Relaxed structures from a DFT study of the etch step *MoOCl3 + *Cl → MoOCl4(g) (the Mo is an adatom, and takes Cl from the terrace) on Mo(110) with 5.4 Cl per nm² on its terrace

They can include metastable forms and reference structures, such as a clean host or a free molecule. Learned potentials proposed many of the starting structures, and made any amorphous part.

A slab (Cl9Mo65O), relaxed in r2SCAN+rVV10 with the first 32 atoms held:
75
Lattice="10.8912 0 0 -3.6304 10.2683 0 0 0 22.5" pbc="T T F"
Mo 0.908 1.284 6
Mo 3.63 1.284 6
Mo 6.353 1.284 6
Mo 9.076 1.284 6
Mo 0 3.851 6
Mo 2.723 3.851 6
Mo 5.446 3.851 6
Mo 8.168 3.851 6
Mo -0.908 6.418 6
Mo 1.815 6.418 6
Mo 4.538 6.418 6
Mo 7.261 6.418 6
Mo -1.815 8.985 6
Mo 0.908 8.985 6
Mo 3.63 8.985 6
Mo 6.353 8.985 6
Mo 0 0 8.223
Mo 2.723 0 8.223
Mo 5.446 0 8.223
Mo 8.168 0 8.223
Mo -0.908 2.567 8.223
Mo 1.815 2.567 8.223
Mo 4.538 2.567 8.223
Mo 7.261 2.567 8.223
Mo -1.815 5.134 8.223
Mo 0.908 5.134 8.223
Mo 3.63 5.134 8.223
Mo 6.353 5.134 8.223
Mo -2.723 7.701 8.223
Mo 0 7.701 8.223
Mo 2.723 7.701 8.223
Mo 5.446 7.701 8.223
Mo 3.665 9.025 10.346
Mo 9.071 1.29 10.432
Mo 0.015 3.836 10.419
Mo 1.785 6.392 10.405
Mo 4.557 6.404 10.421
Mo 7.25 6.418 10.446
Mo -1.813 8.984 10.447
Mo 0.912 8.994 10.438
Mo 0.912 1.292 10.505
Mo 3.629 1.285 10.458
Mo 6.332 1.304 10.476
Mo 8.155 3.842 10.495
Mo 2.715 3.853 10.509
Mo 5.448 3.851 10.462
Mo -0.915 6.426 10.477
Mo 6.382 8.968 10.454
Mo 2.82 7.735 12.409
Mo -1.78 5.11 12.539
Mo 4.559 10.258 12.503
Mo 7.273 2.515 12.644
Mo 1.797 2.601 12.648
Mo -0.845 10.2 12.646
Mo 7.23 10.254 12.565
Mo 4.539 2.535 12.661
Mo -0.897 2.613 12.685
Mo 3.649 5.141 12.653
Mo 0.834 5.156 12.741
Mo 6.25 5.211 12.67
Mo 0.004 7.695 12.666
Mo 5.435 7.703 12.696
Mo 8.123 7.691 12.665
Mo 1.791 10.193 12.666
O 0.483 6.601 14.301
Cl 8.643 1.439 14.513
Cl 3.124 1.679 14.541
Cl 5.989 3.442 14.539
Cl 7.994 5.986 14.538
Cl 0.446 3.466 14.614
Mo 2.28 7.377 14.582
Cl -2.494 9.384 14.555
Cl 4.798 8.099 15.06
Cl 3.201 5.225 15.156
Cl 1.892 9.714 15.176

A slab (Cl9Mo65O, net moment 1 μB), relaxed in r2SCAN+rVV10 with the first 32 atoms held:
75
Lattice="10.8912 0 0 -3.6304 10.2683 0 0 0 22.5" pbc="T T F"
Mo 0.908 1.284 6
Mo 3.63 1.284 6
Mo 6.353 1.284 6
Mo 9.076 1.284 6
Mo 0 3.851 6
Mo 2.723 3.851 6
Mo 5.446 3.851 6
Mo 8.168 3.851 6
Mo -0.908 6.418 6
Mo 1.815 6.418 6
Mo 4.538 6.418 6
Mo 7.261 6.418 6
Mo -1.815 8.985 6
Mo 0.908 8.985 6
Mo 3.63 8.985 6
Mo 6.353 8.985 6
Mo 0 0 8.223
Mo 2.723 0 8.223
Mo 5.446 0 8.223
Mo 8.168 0 8.223
Mo -0.908 2.567 8.223
Mo 1.815 2.567 8.223
Mo 4.538 2.567 8.223
Mo 7.261 2.567 8.223
Mo -1.815 5.134 8.223
Mo 0.908 5.134 8.223
Mo 3.63 5.134 8.223
Mo 6.353 5.134 8.223
Mo -2.723 7.701 8.223
Mo 0 7.701 8.223
Mo 2.723 7.701 8.223
Mo 5.446 7.701 8.223
Mo 3.665 9.022 10.346
Mo 9.072 1.291 10.43
Mo 0.015 3.837 10.422
Mo 1.787 6.391 10.406
Mo 4.554 6.404 10.422
Mo 7.248 6.42 10.449
Mo -1.814 8.987 10.446
Mo 0.905 8.996 10.432
Mo 0.911 1.291 10.507
Mo 3.629 1.286 10.458
Mo 6.333 1.304 10.472
Mo 2.713 3.85 10.505
Mo 8.155 3.845 10.494
Mo 5.448 3.852 10.462
Mo -0.91 6.428 10.479
Mo 6.382 8.967 10.457
Mo 2.805 7.748 12.404
Mo -1.782 5.107 12.541
Mo 4.554 10.257 12.496
Mo 7.278 2.513 12.643
Mo 1.798 2.6 12.649
Mo 3.638 5.136 12.647
Mo -0.841 10.2 12.646
Mo 7.226 10.253 12.57
Mo 4.546 2.535 12.659
Mo -0.894 2.621 12.683
Mo 0.838 5.172 12.749
Mo 6.257 5.211 12.666
Mo 0.004 7.683 12.676
Mo 5.419 7.702 12.705
Mo 8.13 7.694 12.66
Mo 1.792 10.193 12.669
O 0.505 6.631 14.309
Cl 8.663 1.419 14.507
Cl 3.129 1.673 14.536
Cl 6 3.434 14.537
Cl 7.988 5.989 14.534
Cl 0.448 3.47 14.611
Mo 2.37 7.335 14.616
Cl -2.487 9.383 14.553
Cl 4.848 8.042 15.095
Cl 3.238 5.157 15.15
Cl 1.885 9.682 15.167

A slab (Cl9Mo65O), relaxed in r2SCAN+rVV10 with the first 32 atoms held:
75
Lattice="10.8912 0 0 -3.6304 10.2683 0 0 0 22.5" pbc="T T F"
Mo 0.908 1.284 6
Mo 3.63 1.284 6
Mo 6.353 1.284 6
Mo 9.076 1.284 6
Mo 0 3.851 6
Mo 2.723 3.851 6
Mo 5.446 3.851 6
Mo 8.168 3.851 6
Mo -0.908 6.418 6
Mo 1.815 6.418 6
Mo 4.538 6.418 6
Mo 7.261 6.418 6
Mo -1.815 8.985 6
Mo 0.908 8.985 6
Mo 3.63 8.985 6
Mo 6.353 8.985 6
Mo 0 0 8.223
Mo 2.723 0 8.223
Mo 5.446 0 8.223
Mo 8.168 0 8.223
Mo -0.908 2.567 8.223
Mo 1.815 2.567 8.223
Mo 4.538 2.567 8.223
Mo 7.261 2.567 8.223
Mo -1.815 5.134 8.223
Mo 0.908 5.134 8.223
Mo 3.63 5.134 8.223
Mo 6.353 5.134 8.223
Mo -2.723 7.701 8.223
Mo 0 7.701 8.223
Mo 2.723 7.701 8.223
Mo 5.446 7.701 8.223
Mo 3.62 1.272 10.432
Mo 9.065 1.291 10.392
Mo 0.015 3.843 10.448
Mo 5.438 3.856 10.446
Mo -0.908 6.415 10.441
Mo 1.796 6.431 10.409
Mo 7.268 6.431 10.432
Mo 0.91 8.986 10.44
Mo 3.642 8.973 10.448
Mo 0.904 1.285 10.479
Mo 6.362 1.299 10.454
Mo 2.703 3.805 10.454
Mo 8.157 3.837 10.455
Mo 4.574 6.452 10.454
Mo -1.8 8.974 10.531
Mo 6.351 8.988 10.479
Mo 10.809 0.058 12.542
Mo -1.816 5.195 12.509
Mo 1.758 10.249 12.509
Mo 7.314 2.529 12.612
Mo 0.915 5.134 12.619
Mo 3.544 5.195 12.556
Mo 2.724 7.695 12.618
Mo 2.696 0.007 12.675
Mo 8.155 0.014 12.677
Mo 1.877 2.54 12.688
Mo 4.536 2.535 12.668
Mo 9.965 2.575 12.677
Mo 6.383 5.146 12.668
Mo 0.139 7.604 12.7
Mo 5.492 7.652 12.688
Mo 8.153 7.724 12.675
O 6.016 3.447 13.904
Cl 0.472 3.568 14.549
Cl -1.368 6.586 14.532
Cl 4.053 8.633 14.549
Cl 0.595 9.363 14.532
Cl 8.53 1.669 14.626
Mo 4.433 4.567 14.645
Cl -2.652 9.576 14.574
Cl 3.443 2.356 14.961
Cl 6.187 6.237 14.961
Cl 3.056 5.541 16.231

A slab (Cl9Mo65O), relaxed in r2SCAN+rVV10 with the first 32 atoms held:
75
Lattice="10.8912 0 0 -3.6304 10.2683 0 0 0 22.5" pbc="T T F"
Mo 0.908 1.284 6
Mo 3.63 1.284 6
Mo 6.353 1.284 6
Mo 9.076 1.284 6
Mo 0 3.851 6
Mo 2.723 3.851 6
Mo 5.446 3.851 6
Mo 8.168 3.851 6
Mo -0.908 6.418 6
Mo 1.815 6.418 6
Mo 4.538 6.418 6
Mo 7.261 6.418 6
Mo -1.815 8.985 6
Mo 0.908 8.985 6
Mo 3.63 8.985 6
Mo 6.353 8.985 6
Mo 0 0 8.223
Mo 2.723 0 8.223
Mo 5.446 0 8.223
Mo 8.168 0 8.223
Mo -0.908 2.567 8.223
Mo 1.815 2.567 8.223
Mo 4.538 2.567 8.223
Mo 7.261 2.567 8.223
Mo -1.815 5.134 8.223
Mo 0.908 5.134 8.223
Mo 3.63 5.134 8.223
Mo 6.353 5.134 8.223
Mo -2.723 7.701 8.223
Mo 0 7.701 8.223
Mo 2.723 7.701 8.223
Mo 5.446 7.701 8.223
Mo 3.652 9.025 10.348
Mo 9.084 1.282 10.438
Mo 0.008 3.847 10.426
Mo 1.795 6.405 10.408
Mo 4.553 6.403 10.429
Mo 7.245 6.419 10.444
Mo -1.825 8.988 10.445
Mo 0.905 8.998 10.436
Mo 0.906 1.29 10.526
Mo 3.629 1.287 10.459
Mo 6.331 1.304 10.45
Mo 2.714 3.849 10.5
Mo 5.447 3.853 10.459
Mo 8.155 3.855 10.481
Mo -0.914 6.429 10.479
Mo 6.377 8.976 10.47
Mo 2.793 7.741 12.425
Mo 8.112 0.009 12.501
Mo 9.085 5.104 12.543
Mo 4.537 2.54 12.648
Mo 7.29 2.523 12.58
Mo -0.862 10.206 12.636
Mo 7.218 10.245 12.639
Mo 1.819 2.613 12.653
Mo -0.907 2.669 12.677
Mo 3.632 5.135 12.655
Mo 0.884 5.184 12.73
Mo 6.273 5.196 12.686
Mo -0.016 7.699 12.657
Mo 5.419 7.678 12.681
Mo 8.094 7.701 12.663
Mo 1.819 10.188 12.668
O 0.402 6.654 14.317
Cl 9.311 0.973 14.466
Cl 3.151 1.659 14.537
Cl 6.104 3.318 14.545
Cl 7.969 5.977 14.542
Cl 0.479 3.519 14.598
Mo 2.291 7.106 14.586
Cl -2.365 9.31 14.559
Cl 4.773 7.966 15.05
Cl 1.802 9.489 15.14
Cl 3.384 5.073 15.17

A slab (Cl9Mo65O, net moment 1 μB), relaxed in r2SCAN+rVV10 with the first 32 atoms held:
75
Lattice="10.8912 0 0 -3.6304 10.2683 0 0 0 22.5" pbc="T T F"
Mo 0.908 1.284 6
Mo 3.63 1.284 6
Mo 6.353 1.284 6
Mo 9.076 1.284 6
Mo 0 3.851 6
Mo 2.723 3.851 6
Mo 5.446 3.851 6
Mo 8.168 3.851 6
Mo -0.908 6.418 6
Mo 1.815 6.418 6
Mo 4.538 6.418 6
Mo 7.261 6.418 6
Mo -1.815 8.985 6
Mo 0.908 8.985 6
Mo 3.63 8.985 6
Mo 6.353 8.985 6
Mo 0 0 8.223
Mo 2.723 0 8.223
Mo 5.446 0 8.223
Mo 8.168 0 8.223
Mo -0.908 2.567 8.223
Mo 1.815 2.567 8.223
Mo 4.538 2.567 8.223
Mo 7.261 2.567 8.223
Mo -1.815 5.134 8.223
Mo 0.908 5.134 8.223
Mo 3.63 5.134 8.223
Mo 6.353 5.134 8.223
Mo -2.723 7.701 8.223
Mo 0 7.701 8.223
Mo 2.723 7.701 8.223
Mo 5.446 7.701 8.223
Mo 3.653 9.026 10.345
Mo 9.084 1.283 10.435
Mo 0.01 3.842 10.425
Mo 1.788 6.393 10.408
Mo 4.553 6.404 10.425
Mo 7.244 6.421 10.448
Mo -1.821 8.988 10.449
Mo 0.904 8.999 10.435
Mo 0.904 1.287 10.527
Mo 3.629 1.287 10.456
Mo 6.329 1.305 10.451
Mo 2.713 3.846 10.501
Mo 5.445 3.855 10.458
Mo 8.156 3.853 10.48
Mo -0.907 6.432 10.478
Mo 6.379 8.974 10.473
Mo 2.795 7.755 12.406
Mo 8.124 0.014 12.492
Mo -1.791 5.098 12.54
Mo 7.285 2.527 12.578
Mo 3.637 5.129 12.649
Mo -0.847 10.211 12.637
Mo 7.218 10.24 12.644
Mo 4.537 2.539 12.651
Mo 1.815 2.607 12.652
Mo -0.907 2.654 12.682
Mo 0.846 5.181 12.741
Mo 6.263 5.202 12.682
Mo 0.004 7.69 12.682
Mo 5.408 7.683 12.698
Mo 8.11 7.696 12.653
Mo 1.819 10.203 12.676
O 0.507 6.635 14.313
Cl 9.312 0.96 14.472
Cl 3.146 1.666 14.54
Cl 6.091 3.337 14.543
Cl 7.972 5.974 14.529
Cl 0.463 3.502 14.603
Mo 2.394 7.268 14.619
Cl -2.345 9.303 14.551
Cl 3.288 5.1 15.145
Cl 4.867 7.948 15.11
Cl 1.919 9.635 15.16

A slab (Cl9Mo65O, net moment 0.5 μB), relaxed in r2SCAN+rVV10 with the first 32 atoms held:
75
Lattice="10.8912 0 0 -3.6304 10.2683 0 0 0 25" pbc="T T F"
Mo 0.908 1.284 6
Mo 3.63 1.284 6
Mo 6.353 1.284 6
Mo 9.076 1.284 6
Mo 0 3.851 6
Mo 2.723 3.851 6
Mo 5.446 3.851 6
Mo 8.168 3.851 6
Mo -0.908 6.418 6
Mo 1.815 6.418 6
Mo 4.538 6.418 6
Mo 7.261 6.418 6
Mo -1.815 8.985 6
Mo 0.908 8.985 6
Mo 3.63 8.985 6
Mo 6.353 8.985 6
Mo 0 0 8.223
Mo 2.723 0 8.223
Mo 5.446 0 8.223
Mo 8.168 0 8.223
Mo -0.908 2.567 8.223
Mo 1.815 2.567 8.223
Mo 4.538 2.567 8.223
Mo 7.261 2.567 8.223
Mo -1.815 5.134 8.223
Mo 0.908 5.134 8.223
Mo 3.63 5.134 8.223
Mo 6.353 5.134 8.223
Mo -2.723 7.701 8.223
Mo 0 7.701 8.223
Mo 2.723 7.701 8.223
Mo 5.446 7.701 8.223
Mo 3.621 1.273 10.433
Mo 9.065 1.291 10.393
Mo 0.015 3.844 10.447
Mo 5.437 3.857 10.448
Mo -0.908 6.415 10.441
Mo 1.798 6.43 10.41
Mo 7.268 6.431 10.432
Mo 0.91 8.986 10.441
Mo 3.641 8.973 10.447
Mo 0.904 1.285 10.48
Mo 6.362 1.299 10.454
Mo 2.702 3.808 10.454
Mo 8.157 3.837 10.453
Mo 4.572 6.451 10.454
Mo -1.801 8.975 10.531
Mo 6.351 8.988 10.48
Mo 10.809 0.058 12.542
Mo -1.818 5.195 12.512
Mo 1.757 10.25 12.511
Mo 7.311 2.531 12.61
Mo 0.917 5.132 12.617
Mo 3.546 5.194 12.563
Mo 2.728 7.696 12.619
Mo 2.694 0.006 12.676
Mo 8.149 0.013 12.678
Mo 1.875 2.54 12.686
Mo 4.531 2.532 12.663
Mo 9.965 2.581 12.677
Mo 6.386 5.152 12.664
Mo 0.14 7.604 12.699
Mo 5.491 7.653 12.685
Mo 8.154 7.726 12.676
O 6.014 3.45 13.9
Cl -1.367 6.586 14.532
Cl 0.597 9.362 14.533
Cl 8.531 1.669 14.621
Cl 0.474 3.57 14.551
Cl 4.057 8.631 14.551
Cl -2.652 9.575 14.574
Mo 4.438 4.564 14.67
Cl 3.439 2.351 14.962
Cl 6.193 6.242 14.964
Cl 3.071 5.531 16.267

A slab (Cl5Mo64), relaxed in r2SCAN+rVV10 with the first 32 atoms held:
69
Lattice="10.8912 0 0 -3.6304 10.2683 0 0 0 25" pbc="T T F"
Mo 0.908 1.284 6
Mo 3.63 1.284 6
Mo 6.353 1.284 6
Mo 9.076 1.284 6
Mo 0 3.851 6
Mo 2.723 3.851 6
Mo 5.446 3.851 6
Mo 8.168 3.851 6
Mo -0.908 6.418 6
Mo 1.815 6.418 6
Mo 4.538 6.418 6
Mo 7.261 6.418 6
Mo -1.815 8.985 6
Mo 0.908 8.985 6
Mo 3.63 8.985 6
Mo 6.353 8.985 6
Mo 0 0 8.223
Mo 2.723 0 8.223
Mo 5.446 0 8.223
Mo 8.168 0 8.223
Mo -0.908 2.567 8.223
Mo 1.815 2.567 8.223
Mo 4.538 2.567 8.223
Mo 7.261 2.567 8.223
Mo -1.815 5.134 8.223
Mo 0.908 5.134 8.223
Mo 3.63 5.134 8.223
Mo 6.353 5.134 8.223
Mo -2.723 7.701 8.223
Mo 0 7.701 8.223
Mo 2.723 7.701 8.223
Mo 5.446 7.701 8.223
Mo 3.646 1.283 10.432
Mo 6.377 1.289 10.437
Mo 9.061 1.283 10.434
Mo 5.449 3.849 10.442
Mo 8.17 3.819 10.441
Mo 0.005 3.852 10.449
Mo 1.817 6.437 10.448
Mo 4.535 6.421 10.45
Mo 7.264 6.407 10.442
Mo 3.631 8.975 10.437
Mo 0.915 1.289 10.464
Mo 2.713 3.853 10.456
Mo -0.913 6.416 10.462
Mo -1.791 8.968 10.525
Mo 0.902 8.999 10.468
Mo 6.363 8.972 10.452
Mo 10.836 0.028 12.526
Mo 9.038 5.167 12.55
Mo 1.829 10.26 12.548
Mo 1.911 2.491 12.605
Mo 4.544 2.571 12.565
Mo 7.216 2.612 12.586
Mo 0.942 5.101 12.627
Mo 3.65 5.132 12.572
Mo 6.36 5.136 12.573
Mo 2.777 7.655 12.594
Mo 5.464 7.703 12.575
Mo 4.574 10.251 12.617
Mo 2.702 0.046 12.74
Mo -0.903 2.591 12.685
Mo 0.104 7.557 12.684
Mo 8.108 7.716 12.757
Cl 8.398 1.646 14.549
Cl 0.677 3.424 14.55
Cl 0.653 9.327 14.527
Cl -1.41 6.552 14.572
Cl -2.616 9.586 14.585

A slab (Cl9Mo65O, net moment 0.7 μB), relaxed in r2SCAN+rVV10 with the first 32 atoms held:
75
Lattice="10.8912 0 0 -3.6304 10.2683 0 0 0 25" pbc="T T F"
Mo 0.908 1.284 6
Mo 3.63 1.284 6
Mo 6.353 1.284 6
Mo 9.076 1.284 6
Mo 0 3.851 6
Mo 2.723 3.851 6
Mo 5.446 3.851 6
Mo 8.168 3.851 6
Mo -0.908 6.418 6
Mo 1.815 6.418 6
Mo 4.538 6.418 6
Mo 7.261 6.418 6
Mo -1.815 8.985 6
Mo 0.908 8.985 6
Mo 3.63 8.985 6
Mo 6.353 8.985 6
Mo 0 0 8.223
Mo 2.723 0 8.223
Mo 5.446 0 8.223
Mo 8.168 0 8.223
Mo -0.908 2.567 8.223
Mo 1.815 2.567 8.223
Mo 4.538 2.567 8.223
Mo 7.261 2.567 8.223
Mo -1.815 5.134 8.223
Mo 0.908 5.134 8.223
Mo 3.63 5.134 8.223
Mo 6.353 5.134 8.223
Mo -2.723 7.701 8.223
Mo 0 7.701 8.223
Mo 2.723 7.701 8.223
Mo 5.446 7.701 8.223
Mo 2.69 3.816 10.439
Mo 5.456 3.843 10.411
Mo 1.822 6.415 10.442
Mo 4.561 6.449 10.43
Mo -1.809 8.991 10.393
Mo 3.641 9.003 10.437
Mo 0.936 1.258 10.461
Mo 3.614 1.284 10.469
Mo 6.326 1.296 10.479
Mo 9.055 1.302 10.451
Mo -0.019 3.846 10.45
Mo 8.142 3.876 10.51
Mo -0.905 6.409 10.475
Mo 7.27 6.426 10.464
Mo 0.911 8.973 10.461
Mo 6.389 8.974 10.453
Mo -0.829 2.479 12.516
Mo 4.628 10.231 12.519
Mo 5.468 0.024 12.593
Mo 10.819 0.031 12.598
Mo 4.545 2.672 12.645
Mo 3.631 5.122 12.559
Mo -2.6 7.728 12.639
Mo 5.373 7.666 12.626
Mo -0.058 7.753 12.607
Mo -0.859 10.171 12.649
Mo 1.792 2.65 12.698
Mo 0.863 5.132 12.672
Mo 6.224 5.089 12.656
Mo 9.027 5.11 12.681
Mo 2.732 7.714 12.659
Mo 7.258 2.521 12.826
O 1.204 6.902 13.956
Cl 6.975 0.593 14.538
Cl 3.235 1.552 14.481
Cl 9.003 3.307 14.539
Cl 7.558 6.25 14.484
Cl 5.871 3.522 14.595
Cl -2.576 9.45 14.588
Mo 2.751 5.791 14.722
Cl 1.099 4.029 14.937
Cl 4.12 7.819 14.898
Cl 3.855 4.939 16.573

A slab (Cl9Mo65O, net moment 0.9 μB), relaxed in r2SCAN+rVV10 with the first 32 atoms held:
75
Lattice="10.8912 0 0 -3.6304 10.2683 0 0 0 25" pbc="T T F"
Mo 0.908 1.284 6
Mo 3.63 1.284 6
Mo 6.353 1.284 6
Mo 9.076 1.284 6
Mo 0 3.851 6
Mo 2.723 3.851 6
Mo 5.446 3.851 6
Mo 8.168 3.851 6
Mo -0.908 6.418 6
Mo 1.815 6.418 6
Mo 4.538 6.418 6
Mo 7.261 6.418 6
Mo -1.815 8.985 6
Mo 0.908 8.985 6
Mo 3.63 8.985 6
Mo 6.353 8.985 6
Mo 0 0 8.223
Mo 2.723 0 8.223
Mo 5.446 0 8.223
Mo 8.168 0 8.223
Mo -0.908 2.567 8.223
Mo 1.815 2.567 8.223
Mo 4.538 2.567 8.223
Mo 7.261 2.567 8.223
Mo -1.815 5.134 8.223
Mo 0.908 5.134 8.223
Mo 3.63 5.134 8.223
Mo 6.353 5.134 8.223
Mo -2.723 7.701 8.223
Mo 0 7.701 8.223
Mo 2.723 7.701 8.223
Mo 5.446 7.701 8.223
Mo 0.92 1.287 10.435
Mo 3.637 1.256 10.442
Mo 6.329 1.288 10.419
Mo 9.069 1.258 10.436
Mo 2.733 3.856 10.438
Mo 5.441 3.863 10.443
Mo 4.552 6.413 10.433
Mo 7.283 6.429 10.449
Mo 6.331 8.997 10.45
Mo -0.005 3.862 10.452
Mo 8.157 3.855 10.476
Mo -0.904 6.403 10.463
Mo 1.824 6.425 10.456
Mo -1.81 8.985 10.459
Mo 0.925 8.971 10.456
Mo 3.622 8.986 10.484
Mo -0.86 2.561 12.522
Mo -2.726 7.753 12.496
Mo -0.893 10.221 12.519
Mo 8.084 0.109 12.572
Mo 1.829 2.497 12.608
Mo 4.516 2.542 12.591
Mo 7.303 2.586 12.639
Mo 0.902 5.031 12.575
Mo 6.328 5.223 12.58
Mo 2.786 7.62 12.552
Mo 10.885 0.011 12.717
Mo 3.571 5.056 12.702
Mo -0.021 7.665 12.691
Mo 5.423 7.683 12.729
Mo 5.501 0.037 12.766
Mo -1.794 5.118 12.853
O 7.507 4.131 13.956
Cl 1.622 8.448 14.538
Cl 1.608 0.822 14.563
Cl -0.344 3.958 14.572
Cl -1.622 7.036 14.584
Cl 5.644 9.614 14.563
Mo 5.512 3.966 14.674
Cl 4.962 1.523 14.86
Cl 5.937 6.433 14.893
Cl 3.225 4.688 15.166
Cl 6.199 3.805 16.92

A slab (Cl9Mo65O, net moment 0.9 μB), relaxed in r2SCAN+rVV10 with the first 32 atoms held:
75
Lattice="10.8912 0 0 -3.6304 10.2683 0 0 0 25" pbc="T T F"
Mo 0.908 1.284 6
Mo 3.63 1.284 6
Mo 6.353 1.284 6
Mo 9.076 1.284 6
Mo 0 3.851 6
Mo 2.723 3.851 6
Mo 5.446 3.851 6
Mo 8.168 3.851 6
Mo -0.908 6.418 6
Mo 1.815 6.418 6
Mo 4.538 6.418 6
Mo 7.261 6.418 6
Mo -1.815 8.985 6
Mo 0.908 8.985 6
Mo 3.63 8.985 6
Mo 6.353 8.985 6
Mo 0 0 8.223
Mo 2.723 0 8.223
Mo 5.446 0 8.223
Mo 8.168 0 8.223
Mo -0.908 2.567 8.223
Mo 1.815 2.567 8.223
Mo 4.538 2.567 8.223
Mo 7.261 2.567 8.223
Mo -1.815 5.134 8.223
Mo 0.908 5.134 8.223
Mo 3.63 5.134 8.223
Mo 6.353 5.134 8.223
Mo -2.723 7.701 8.223
Mo 0 7.701 8.223
Mo 2.723 7.701 8.223
Mo 5.446 7.701 8.223
Mo 3.632 1.292 10.412
Mo -0.007 3.849 10.426
Mo 5.462 3.852 10.449
Mo 4.55 6.435 10.434
Mo 7.255 6.418 10.411
Mo -1.838 8.993 10.445
Mo 3.644 8.998 10.426
Mo 6.385 8.968 10.434
Mo 0.918 1.258 10.507
Mo 6.342 1.302 10.46
Mo 9.1 1.282 10.456
Mo 2.691 3.831 10.451
Mo 8.159 3.861 10.46
Mo -0.907 6.415 10.497
Mo 1.815 6.417 10.468
Mo 0.895 8.974 10.463
Mo 4.597 10.196 12.477
Mo 5.481 0.039 12.585
Mo 2.886 0.058 12.646
Mo 1.791 2.633 12.587
Mo 9.929 2.58 12.604
Mo -1.769 5.041 12.598
Mo 3.622 5.11 12.605
Mo 5.409 7.644 12.63
Mo 8.042 7.626 12.623
Mo 2.722 7.739 12.646
Mo -0.045 7.786 12.603
Mo 7.284 2.481 12.681
Mo 4.503 2.577 12.654
Mo 6.336 5.18 12.655
Mo 7.259 10.225 12.694
Mo 0.828 5.101 12.76
O 1.245 6.962 13.941
Cl 7.002 0.626 14.513
Cl 5.968 3.518 14.465
Cl -1.951 9.073 14.456
Cl 3.066 1.734 14.565
Cl 7.988 5.956 14.574
Cl 10.356 1.364 14.72
Mo 2.793 5.865 14.746
Cl 4.242 7.841 14.89
Cl 0.941 4.376 15.143
Cl 3.963 4.927 16.505
